Relaxed structures from a DFT study of these cases:
- an O vacancy with added 2 H near the interface of amorphous HfO2 on amorphous InGa3Zn2O8
- an O vacancy near the interface of amorphous HfO2 on amorphous InGa3Zn2O8

They can include metastable forms and reference structures, such as a clean host or a free molecule. Learned potentials proposed many of the starting structures, and made any amorphous part.

A periodic cell (Ga30H2Hf40In10O159Zn20, charge +4), relaxed in r2SCAN:
261
Lattice="11 0 0 0 11 0 0 0 25.96" pbc="T T T"
Ga 0.836 4.826 0.26
O 0.631 1.319 0.351
O 4.428 5.833 0.608
Ga 1.829 9.343 0.551
O 4.308 0.007 0.66
O 0.598 7.992 0.796
O 3.491 8.482 0.863
O 10.268 5.812 0.965
Zn 4.831 1.898 1.071
In 9.738 2.416 1.097
O 7.697 9.958 1.321
O 1.847 5.481 1.709
Zn 7.299 0.818 1.762
O 7.133 5.781 1.784
Zn 7.07 7.935 1.798
In 9.785 9.815 1.843
O 1.029 10.348 1.921
Ga 1.418 1.275 2.118
Ga 4.509 9.751 2.086
O 3.173 2.009 2.177
O 6.336 2.496 2.217
Ga 0.553 6.766 2.298
O 9.031 7.768 2.28
O 0.606 3.02 2.352
In 3.514 6.733 2.423
O 9.346 0.858 2.503
Ga 8.915 5.603 2.519
O 8.952 3.715 2.57
Zn 2.643 3.807 2.72
Zn 5.994 4.385 2.673
O 5.238 8.046 2.847
O 5.766 10.987 3
O 1.77 7.853 3.133
O 4.245 4.877 3.372
O 3.346 10.148 3.458
O 10.611 5.801 3.568
Zn 4.075 0.972 3.695
Ga 1.53 9.642 3.724
Zn 7.833 2.681 3.754
Ga 0.153 4.049 3.862
O 10.326 9.603 3.974
O 1.197 0.736 4.054
O 8.202 6.051 4.273
In 10.13 0.734 4.536
In 9.084 7.928 4.48
Ga 6.751 10.608 4.477
O 1.888 4.223 4.572
Ga 5.458 7.856 4.705
O 7.122 8.848 4.674
O 6.547 3.659 4.831
O 8.038 0.953 4.945
O 3.475 6.865 4.876
O 10.197 2.939 4.999
O 3.734 1.948 5.245
Ga 3.446 5.024 5.17
Ga 7.234 5.193 5.522
O 1.639 9.307 5.591
O 5.905 6.415 5.712
O 5.91 0.181 6.007
In 1.963 1.206 5.996
Zn 5.13 2.901 6.08
Ga 2.771 8.003 6.112
O 4.59 8.654 6.347
O 9.736 7.879 6.459
O 10.844 0.289 6.56
Zn 0.035 9.278 6.681
Ga 7.476 1.035 6.795
Ga 10.48 3.349 6.771
O 4.12 4.487 6.827
Ga 4.763 10.329 7.129
O 7.931 5.155 7.242
O 1.109 2.636 7.261
O 10.526 5.1 7.269
Zn 5.654 7.188 7.412
O 3.066 10.995 7.405
O 6.352 2.333 7.496
O 9.133 2.263 7.555
Ga 9.134 6.572 7.598
O 2.058 7.414 7.709
O 8.34 10.697 7.8
Ga 9.958 0.58 8.214
Zn 0.95 5.855 8.183
O 7.391 7.585 8.275
In 7.75 3.564 8.617
Ga 4.239 4.609 8.747
O 0.413 9.8 8.66
O 5.789 10.373 8.651
O 4.57 6.575 8.903
Ga 7.474 9.368 8.876
Ga 2.223 10.285 8.888
Zn 1.796 2.553 8.977
Zn 5.474 1.501 9.132
O 3.802 2.82 9.161
O 10.216 6.862 9.188
Ga 2.866 7.344 9.446
O 2.361 5.413 9.537
O 3.494 9.129 9.572
O 6.069 4.544 9.651
O 2.005 0.723 9.978
O 9.93 0.973 10.046
O 7.22 1.961 9.98
Ga 10.75 8.648 9.99
O 8.979 9.248 10.129
In 6.35 6.61 10.189
O 8.876 4.133 10.432
O 6.468 8.82 10.541
Ga 9.576 5.851 10.647
O 1.358 7.811 10.613
O 1.042 3.058 10.678
Ga 4.893 9.876 10.651
O 4.933 0.708 10.832
Ga 8.317 0.906 10.993
Zn 0.523 0.44 11.137
In 3.353 1.948 11.199
Ga 1.772 4.693 11.236
O 8.164 6.794 11.242
Zn 7.074 3.461 11.355
O 0.026 5.326 11.648
O 3.456 4 11.678
Ga 8.011 8.711 11.703
O 5.067 6.703 11.861
O 0.105 9.605 11.873
In 10.186 3.138 11.952
O 8.002 10.608 12.274
O 4.527 9.396 12.392
O 8.135 2.114 12.483
Ga 4.55 5.133 12.501
Ga 1.126 8.06 12.499
O 10.821 1.278 12.785
O 6.12 4.141 12.84
O 2.699 0.93 12.893
O 2.168 6.376 12.891
Zn 5.683 8.072 13.171
O 1.248 3.673 13.285
Zn 10.055 10.438 13.266
O 10.588 7.361 13.376
O 7.593 8.22 13.439
Zn 3.398 10.238 13.569
O 9.684 4.231 13.747
Hf 0.313 5.49 13.808
Hf 7.389 0.836 14.064
Hf 1.407 1.88 14.066
O 2.043 8.659 14.119
O 4.327 5.236 14.427
Zn 8.912 7.299 14.474
O 5.642 2.062 14.741
Hf 3.156 6.944 14.713
Hf 5.878 4.042 14.776
O 8.87 10.667 14.793
O 4.924 7.937 14.982
O 0.546 10.993 15.11
O 6.066 10.639 15.207
O 8.36 2.133 15.318
O 7.435 5.059 15.391
O 1.692 5.623 15.375
O 2.842 2.312 15.53
O 3.289 10.531 15.496
O 0.078 2.447 15.613
O 10.124 5.914 15.597
Hf 9.328 3.957 15.754
Hf 4.546 0.944 16.098
Hf 9.889 0.862 16.092
Hf 1.522 9.531 16.085
O 7.873 7.676 16.229
Hf 6.135 8.944 16.355
O 2.631 7.685 16.612
O 10.956 8.14 16.669
Hf 0.696 6.252 17.03
Hf 1.756 3.016 17.123
O 10.995 4.17 17.159
O 5.452 4.353 17.275
H 4.592 4.815 17.294
Hf 7.171 6.02 17.288
O 10.185 10.437 17.512
O 5.989 1.247 17.552
O 8.427 4.412 17.583
O 5.469 7.244 17.589
Hf 9.209 8.572 17.769
O 7.516 9.749 17.793
O 4.925 9.837 17.776
O 9.484 1.907 17.874
O 3.521 1.954 17.89
O 2.241 10.041 17.882
O 2.279 4.84 18.012
O 1.046 1.667 18.415
Hf 3.614 8.306 18.37
O 8.28 6.93 18.669
Hf 5.265 2.687 18.817
Hf 9.94 3.716 18.908
O 10.755 5.858 18.893
H 4.599 6.088 19
O 1.741 7.561 19.085
Hf 10.146 0.505 19.243
Hf 6.521 10.954 19.201
Hf 2.677 0.527 19.317
O 10.156 8.517 19.534
O 3.997 6.442 19.671
O 6.975 2.147 19.769
Hf 1.705 5.619 19.886
O 4.664 1.013 19.96
O 3.324 9.52 20.087
O 8.425 10.819 20.066
O 0.65 3.922 20.226
O 8.69 4.6 20.18
O 0.844 10.867 20.216
O 4.638 3.733 20.417
O 9.853 2.142 20.474
Hf 9.45 6.531 20.462
Hf 0.958 8.818 20.585
O 6.183 9.826 20.903
O 2.435 1.857 21.011
O 0.375 6.836 21.276
O 8.079 7.733 21.307
Hf 7.615 3.267 21.367
Hf 0.564 2.35 21.56
Hf 4.611 5.396 21.632
O 2.555 5.587 21.697
Hf 8.17 9.672 21.825
O 6.627 4.976 21.886
Hf 4.395 9.13 21.888
O 10.323 9.514 21.937
Hf 4.217 2.047 22.074
O 5.296 7.277 22.068
O 2.311 8.446 22.134
O 9.136 5.697 22.426
O 4.231 0.049 22.508
O 6.221 2.203 22.519
O 8.691 2.859 22.996
O 4.17 3.971 23.01
Hf 7.303 6.708 22.976
O 0.467 3.538 23.114
Hf 1.572 6.782 23.111
O 0.476 0.962 23.184
O 7.295 8.717 23.495
O 8.726 10.785 23.495
Hf 10.715 10.18 23.786
O 3.158 1.737 23.999
Hf 9.613 4.451 23.965
O 0.296 8.204 23.964
O 4.297 9.007 23.993
O 3.167 6.378 24.247
O 5.835 5.955 24.413
Hf 7.106 2.202 24.469
O 0.318 5.804 24.555
Hf 3.92 10.906 24.602
O 6.079 0.315 24.659
Hf 1.254 2.213 24.668
O 8.523 6.444 24.727
O 1.906 10.287 24.936
Hf 4.125 4.507 24.98
O 8.021 3.905 25.154
Hf 7.525 9.995 25.177
Hf 4.668 7.497 25.301
O 5.415 3 25.446
Hf 10.182 7.368 25.45
O 10.665 3.485 25.52
O 2.31 3.827 25.518
O 9.633 9.424 25.53
O 8.228 1.23 25.87
Zn 7.118 5.439 25.884
O 6.347 8.358 25.934

A periodic cell (Ga30H2Hf40In10O159Zn20, charge +2), relaxed in r2SCAN:
261
Lattice="11 0 0 0 11 0 0 0 25.96" pbc="T T T"
Ga 0.852 4.856 0.231
O 0.637 1.341 0.372
Ga 1.828 9.357 0.555
O 4.29 -0.001 0.661
O 4.522 5.753 0.693
O 0.599 8.008 0.786
O 3.478 8.466 0.899
Zn 4.779 1.893 1.023
O 10.263 5.833 0.965
In 9.741 2.445 1.106
O 7.68 9.979 1.325
Zn 7.281 0.865 1.734
O 1.84 5.511 1.701
O 7.181 5.872 1.714
Zn 7.087 7.981 1.798
In 9.776 9.842 1.844
O 1.024 10.36 1.927
Ga 1.403 1.294 2.134
Ga 4.507 9.777 2.099
O 3.158 2.027 2.186
O 6.242 2.608 2.156
Zn 5.77 4.561 2.161
Ga 0.514 6.783 2.286
O 9.058 7.804 2.308
O 0.591 3.04 2.38
O 9.332 0.874 2.486
Ga 8.901 5.598 2.53
In 3.474 6.775 2.458
O 8.887 3.719 2.556
Zn 2.644 3.841 2.711
O 5.236 8.077 2.856
O 5.762 0.054 2.996
O 1.713 7.868 3.16
O 4.255 4.913 3.365
O 3.333 10.165 3.467
O 10.592 5.801 3.57
Zn 4.047 1.001 3.715
Zn 7.596 2.822 3.662
Ga 1.497 9.668 3.736
Ga 0.182 4.074 3.896
O 10.31 9.646 3.994
O 1.173 0.753 4.062
O 8.167 6.062 4.271
In 10.089 0.797 4.522
In 9.073 7.947 4.484
Ga 6.745 10.641 4.475
O 1.917 4.274 4.566
Ga 5.456 7.875 4.713
O 7.111 8.876 4.675
O 8.016 0.977 4.939
O 3.474 6.903 4.87
O 10.238 2.967 5.025
O 6.589 3.567 5.073
Ga 3.484 5.056 5.168
O 3.687 1.95 5.281
Ga 7.216 5.189 5.534
O 1.631 9.335 5.604
O 5.89 6.425 5.717
O 5.883 0.209 5.999
In 1.915 1.204 6.029
Ga 2.764 8.029 6.124
Zn 5.07 2.89 6.159
O 4.583 8.677 6.352
O 9.735 7.895 6.457
O 10.817 0.317 6.564
Zn 0.016 9.309 6.686
Ga 7.455 1.082 6.779
Ga 10.46 3.383 6.797
O 4.09 4.519 6.844
Ga 4.752 10.356 7.136
O 1.074 2.643 7.3
O 10.534 5.134 7.282
O 7.932 5.187 7.26
O 3.049 0.002 7.423
Zn 5.659 7.214 7.417
O 6.311 2.313 7.562
O 9.1 2.297 7.56
Ga 9.126 6.6 7.61
O 2.051 7.43 7.714
O 8.316 10.733 7.799
Ga 9.929 0.616 8.217
Zn 0.942 5.875 8.235
O 7.398 7.625 8.262
In 7.706 3.589 8.636
O 0.4 9.813 8.668
O 5.777 10.379 8.653
Ga 4.218 4.644 8.772
O 4.557 6.621 8.896
Ga 7.461 9.401 8.884
Ga 2.208 10.314 8.917
Zn 1.769 2.626 9.013
Zn 5.458 1.519 9.171
O 3.772 2.855 9.163
O 10.202 6.888 9.201
Ga 2.859 7.373 9.457
O 6.036 4.589 9.627
O 2.36 5.452 9.583
O 3.471 9.157 9.608
O 1.957 0.76 9.986
O 7.201 1.996 10.031
Ga 10.73 8.668 10.004
O 9.907 0.992 10.051
In 6.341 6.638 10.188
O 8.966 9.296 10.155
O 8.87 4.152 10.424
O 6.455 8.828 10.528
O 1.337 7.827 10.612
O 1.072 3.122 10.732
Ga 9.557 5.867 10.662
Ga 4.89 9.89 10.677
O 4.866 0.72 10.814
Ga 8.304 0.91 11.022
Zn 0.484 0.436 11.143
In 3.31 1.98 11.214
O 8.153 6.831 11.232
Ga 1.795 4.773 11.346
Zn 7.14 3.455 11.418
O 3.486 4.019 11.687
O 10.983 5.343 11.683
Ga 7.989 8.757 11.727
O 5.052 6.74 11.849
O 0.106 9.607 11.894
In 10.203 3.148 11.982
O 7.78 10.638 12.248
O 4.561 9.426 12.42
O 8.234 2.116 12.498
Ga 4.623 5.136 12.477
Ga 1.133 8.048 12.504
O 10.874 1.282 12.8
O 6.182 4.185 12.842
O 2.134 6.344 12.844
O 2.727 0.941 12.925
Zn 5.697 8.082 13.197
O 1.257 3.708 13.312
O 10.594 7.403 13.434
O 7.609 8.218 13.45
Zn 10.333 10.396 13.469
Zn 3.422 10.244 13.611
O 9.684 4.224 13.783
Hf 0.274 5.518 13.85
Hf 7.4 0.763 14.072
Hf 1.433 1.915 14.078
O 2.097 8.646 14.09
O 4.336 5.252 14.369
Zn 8.897 7.325 14.561
O 5.67 2.033 14.665
Hf 3.18 6.942 14.708
Hf 5.861 4.024 14.808
O 8.914 10.628 14.77
O 4.933 7.939 14.987
O 0.567 10.92 15.093
O 8.385 2.091 15.336
O 6.104 10.623 15.274
O 1.691 5.657 15.369
O 2.87 2.323 15.526
O 7.411 4.988 15.512
O 3.34 10.536 15.539
O 0.115 2.386 15.639
O 10.114 5.902 15.629
Hf 9.322 3.934 15.793
Hf 9.898 0.837 16.112
Hf 4.569 1.003 16.086
Hf 1.586 9.504 16.161
O 7.87 7.645 16.286
Hf 6.147 8.881 16.43
O 2.693 7.677 16.622
O 10.987 8.123 16.677
O 5.165 4.067 16.898
O 0.027 4.151 17.145
H 4.385 4.628 17.069
Hf 0.724 6.238 17.069
Hf 1.795 3.001 17.152
Hf 7.123 5.862 17.488
O 10.2 10.404 17.516
O 5.965 1.248 17.567
O 8.498 4.343 17.642
O 5.467 7.161 17.563
Hf 9.204 8.537 17.757
O 7.551 9.75 17.802
O 9.505 1.865 17.887
O 3.528 1.953 17.912
O 4.991 9.699 17.947
O 2.208 10.113 17.899
O 2.285 4.836 18
O 1.045 1.713 18.473
Hf 3.708 8.066 18.464
O 8.304 6.897 18.708
Hf 5.337 2.82 18.779
Hf 10.034 3.677 18.929
O 10.785 5.817 18.914
H 6.271 4.729 18.972
O 1.696 7.543 19.01
Hf 6.462 10.946 19.199
Hf 2.715 0.526 19.317
Hf 10.135 0.454 19.259
O 10.171 8.506 19.535
O 3.862 6.419 19.737
O 6.98 2.156 19.769
Hf 1.779 5.643 19.917
O 4.691 0.99 19.958
O 3.293 9.45 20.1
O 8.398 10.821 20.083
O 8.815 4.564 20.232
O 0.844 10.847 20.217
O 0.737 3.909 20.264
O 4.49 3.574 20.446
O 9.894 2.109 20.475
Hf 9.489 6.523 20.467
Hf 1 8.814 20.546
O 6.174 9.8 20.922
O 2.434 1.768 21.057
Hf 7.622 3.285 21.328
O 0.415 6.84 21.276
O 8.091 7.729 21.308
Hf 4.613 5.418 21.412
Hf 0.59 2.33 21.552
O 6.616 4.978 21.839
O 2.564 5.553 21.787
Hf 8.15 9.67 21.813
Hf 4.389 9.117 21.88
O 10.309 9.526 21.928
Hf 4.242 2.065 22.029
O 5.298 7.257 22.056
O 2.306 8.456 22.165
O 9.133 5.71 22.44
O 4.234 0.031 22.513
O 6.243 2.189 22.516
Hf 7.27 6.71 22.938
O 8.7 2.855 22.97
O 4.213 4.002 22.959
O 0.467 3.516 23.128
Hf 1.6 6.796 23.122
O 0.476 0.957 23.211
O 7.261 8.722 23.488
O 8.704 10.789 23.499
Hf 10.691 10.184 23.763
Hf 9.637 4.433 23.924
O 3.167 1.75 24.016
O 0.287 8.216 23.961
O 4.304 8.979 24.016
Hf 7.113 2.213 24.441
O 5.817 5.975 24.425
O 3.127 6.392 24.373
O 0.312 5.812 24.543
Hf 3.922 10.903 24.576
O 6.077 0.324 24.677
Hf 1.266 2.216 24.674
O 8.513 6.517 24.705
Hf 4.138 4.501 24.887
O 1.923 10.293 24.946
O 8.021 3.934 25.105
Hf 7.511 9.986 25.165
Hf 4.66 7.488 25.337
O 5.418 3.003 25.421
Hf 10.181 7.383 25.433
O 10.669 3.506 25.531
O 2.322 3.843 25.505
O 9.618 9.436 25.535
Zn 7.181 5.508 25.816
O 8.219 1.27 25.886
O 6.335 8.375 25.944

A periodic cell (Ga30H2Hf40In10O159Zn20, charge +3, net moment 1 μB), relaxed in r2SCAN:
261
Lattice="11 0 0 0 11 0 0 0 25.96" pbc="T T T"
Ga 0.844 4.859 0.226
O 0.646 1.349 0.351
Ga 1.826 9.358 0.549
O 4.293 0.002 0.646
O 4.521 5.756 0.652
O 0.618 7.99 0.766
O 3.483 8.473 0.887
Zn 4.778 1.897 1.021
O 10.257 5.829 0.957
In 9.746 2.445 1.101
O 7.665 9.986 1.316
Zn 7.278 0.869 1.738
O 1.842 5.506 1.691
O 7.176 5.868 1.705
Zn 7.08 7.98 1.8
In 9.764 9.848 1.85
O 1.012 10.36 1.914
Ga 1.402 1.292 2.126
Ga 4.506 9.781 2.097
O 3.155 2.027 2.175
O 6.246 2.597 2.151
Zn 5.801 4.543 2.199
Ga 0.519 6.779 2.281
O 9.056 7.807 2.287
O 0.585 3.037 2.37
O 9.327 0.876 2.481
O 8.876 3.713 2.543
Ga 8.898 5.589 2.524
In 3.477 6.773 2.452
Zn 2.648 3.839 2.704
O 5.233 8.075 2.849
O 5.757 0.051 2.997
O 1.717 7.869 3.146
O 4.26 4.912 3.35
O 3.324 10.173 3.452
O 10.59 5.795 3.558
Zn 4.047 1.004 3.712
Zn 7.613 2.802 3.675
Ga 1.494 9.667 3.731
Ga 0.187 4.071 3.894
O 10.305 9.64 3.99
O 1.17 0.749 4.054
O 8.162 6.054 4.261
In 10.089 0.792 4.523
In 9.071 7.937 4.478
Ga 6.74 10.635 4.477
O 1.923 4.273 4.555
Ga 5.456 7.865 4.712
O 7.11 8.869 4.66
O 8.013 0.973 4.937
O 3.479 6.895 4.858
O 10.232 2.965 5.018
O 6.58 3.564 5.059
Ga 3.493 5.048 5.167
O 3.688 1.957 5.274
Ga 7.218 5.179 5.534
O 1.628 9.321 5.596
O 5.894 6.418 5.717
O 5.886 0.198 6.006
In 1.919 1.202 6.02
Ga 2.765 8.017 6.116
Zn 5.074 2.881 6.167
O 4.584 8.663 6.351
O 9.731 7.88 6.451
O 10.818 0.308 6.559
Zn 0.009 9.298 6.671
Ga 7.458 1.074 6.782
Ga 10.451 3.372 6.795
O 4.096 4.515 6.847
Ga 4.754 10.34 7.139
O 1.072 2.639 7.289
O 10.528 5.121 7.285
O 7.929 5.166 7.262
Zn 5.662 7.194 7.424
O 3.05 10.992 7.408
O 6.314 2.301 7.571
O 9.098 2.285 7.565
Ga 9.12 6.587 7.609
O 2.054 7.405 7.703
O 8.315 10.722 7.802
Ga 9.931 0.602 8.214
Zn 0.949 5.851 8.224
O 7.405 7.605 8.262
In 7.704 3.576 8.654
O 0.39 9.798 8.659
O 5.777 10.356 8.661
Ga 4.225 4.631 8.781
O 4.568 6.608 8.914
Ga 7.463 9.379 8.88
Ga 2.2 10.298 8.893
Zn 1.775 2.609 8.997
Zn 5.467 1.502 9.183
O 3.779 2.837 9.156
O 10.201 6.873 9.202
Ga 2.858 7.357 9.443
O 2.371 5.435 9.579
O 3.464 9.14 9.577
O 6.039 4.569 9.653
O 1.954 0.74 9.967
Ga 10.722 8.646 9.988
O 9.909 0.991 10.051
O 7.193 1.999 10.06
In 6.34 6.61 10.217
O 8.962 9.291 10.155
O 8.867 4.141 10.448
O 6.45 8.793 10.531
O 1.335 7.813 10.606
O 1.119 3.098 10.738
Ga 9.57 5.856 10.669
Ga 4.885 9.861 10.65
O 4.868 0.689 10.825
Ga 8.302 0.892 11.015
Zn 0.489 0.399 11.126
In 3.312 1.964 11.192
O 8.167 6.819 11.246
Ga 1.842 4.758 11.344
Zn 7.143 3.449 11.479
O 3.529 3.994 11.696
O 0.009 5.304 11.666
Ga 7.984 8.745 11.725
In 10.222 3.127 11.94
O 5.109 6.634 11.923
O 0.094 9.588 11.897
O 7.771 10.628 12.247
O 4.516 9.333 12.374
O 8.258 2.087 12.508
Ga 1.121 8.024 12.49
Ga 4.7 5.023 12.561
O 10.869 1.261 12.783
O 2.146 6.312 12.84
O 2.716 0.899 12.888
O 6.21 4.058 12.99
Zn 5.696 8.046 13.191
O 1.297 3.682 13.314
O 10.584 7.356 13.4
Zn 10.278 10.386 13.439
O 7.604 8.219 13.456
Zn 3.403 10.2 13.543
O 9.725 4.187 13.777
Hf 0.297 5.487 13.826
Hf 1.43 1.875 14.03
Hf 7.391 0.799 14.053
O 2.068 8.598 14.087
O 4.334 5.181 14.454
Zn 8.878 7.264 14.512
Hf 3.18 6.89 14.689
O 5.655 2.008 14.766
O 8.886 10.654 14.759
Hf 5.85 3.994 15.009
O 4.924 7.895 14.989
O 0.533 10.901 15.09
O 6.09 10.586 15.227
O 8.382 2.113 15.341
O 7.479 5.043 15.418
O 1.687 5.638 15.374
O 2.864 2.216 15.509
O 3.318 10.46 15.472
O 0.142 2.373 15.639
O 10.13 5.907 15.615
Hf 9.335 3.942 15.774
Hf 9.886 0.836 16.098
Hf 4.579 0.869 16.095
Hf 1.587 9.486 16.099
O 7.849 7.622 16.268
Hf 6.119 8.876 16.401
O 2.648 7.628 16.623
O 10.942 8.149 16.66
Hf 0.689 6.299 17.025
Hf 1.768 2.894 17.075
O 0.11 4.165 17.154
O 5.62 4.199 17.173
Hf 7.108 5.9 17.353
O 10.109 10.42 17.523
O 5.995 1.19 17.556
O 8.528 4.413 17.612
O 5.461 7.22 17.601
Hf 9.162 8.536 17.768
O 7.493 9.706 17.828
O 4.908 9.775 17.822
O 9.528 1.911 17.87
O 3.551 1.952 17.878
H 3.304 5.104 17.916
O 2.22 10.065 17.868
O 2.373 4.833 17.98
O 1.066 1.616 18.388
Hf 3.663 8.133 18.438
Hf 5.336 2.778 18.681
O 8.27 6.891 18.695
Hf 10.034 3.713 18.902
O 10.788 5.845 18.892
O 1.672 7.585 19.03
Hf 10.137 0.487 19.243
Hf 6.478 10.953 19.207
Hf 2.734 0.49 19.298
O 10.136 8.511 19.538
H 6.47 5.303 19.572
O 6.993 2.201 19.725
O 3.791 6.376 19.686
O 4.698 0.975 19.944
Hf 1.713 5.714 19.992
O 3.318 9.474 20.085
O 8.402 10.855 20.083
O 0.778 3.904 20.182
O 8.794 4.577 20.199
O 0.847 10.862 20.202
O 4.572 3.623 20.361
Hf 9.446 6.538 20.444
O 9.91 2.146 20.46
Hf 0.952 8.843 20.567
O 6.178 9.806 20.919
O 2.451 1.793 21.001
Hf 7.638 3.269 21.321
O 0.384 6.841 21.283
O 8.08 7.747 21.299
Hf 4.579 5.423 21.401
Hf 0.608 2.348 21.539
O 6.607 4.993 21.749
O 2.533 5.57 21.81
Hf 8.152 9.685 21.814
Hf 4.391 9.127 21.88
O 10.315 9.538 21.927
Hf 4.255 2.062 21.989
O 5.28 7.26 22.013
O 2.291 8.469 22.142
O 9.096 5.702 22.414
O 4.237 0.047 22.497
O 6.252 2.199 22.488
O 4.209 3.999 22.918
Hf 7.26 6.725 22.93
O 8.706 2.854 22.968
O 0.467 3.54 23.095
O 0.482 0.97 23.18
Hf 1.588 6.824 23.153
O 7.258 8.728 23.475
O 8.709 10.794 23.497
Hf 10.697 10.202 23.775
Hf 9.623 4.452 23.921
O 3.163 1.758 23.988
O 0.269 8.231 23.963
O 4.303 8.99 24.002
Hf 7.114 2.213 24.436
O 5.811 5.976 24.379
O 3.123 6.409 24.361
O 0.296 5.824 24.536
Hf 3.917 10.917 24.569
O 6.076 0.327 24.656
Hf 1.265 2.231 24.656
O 8.509 6.514 24.687
Hf 4.139 4.503 24.869
O 1.915 10.294 24.932
O 8.002 3.947 25.085
Hf 7.507 9.995 25.166
Hf 4.658 7.495 25.337
O 5.409 3.002 25.4
Hf 10.165 7.392 25.447
O 10.662 3.509 25.511
O 2.316 3.86 25.477
O 9.617 9.448 25.538
Zn 7.16 5.517 25.807
O 8.216 1.274 25.875
O 6.347 8.362 25.927
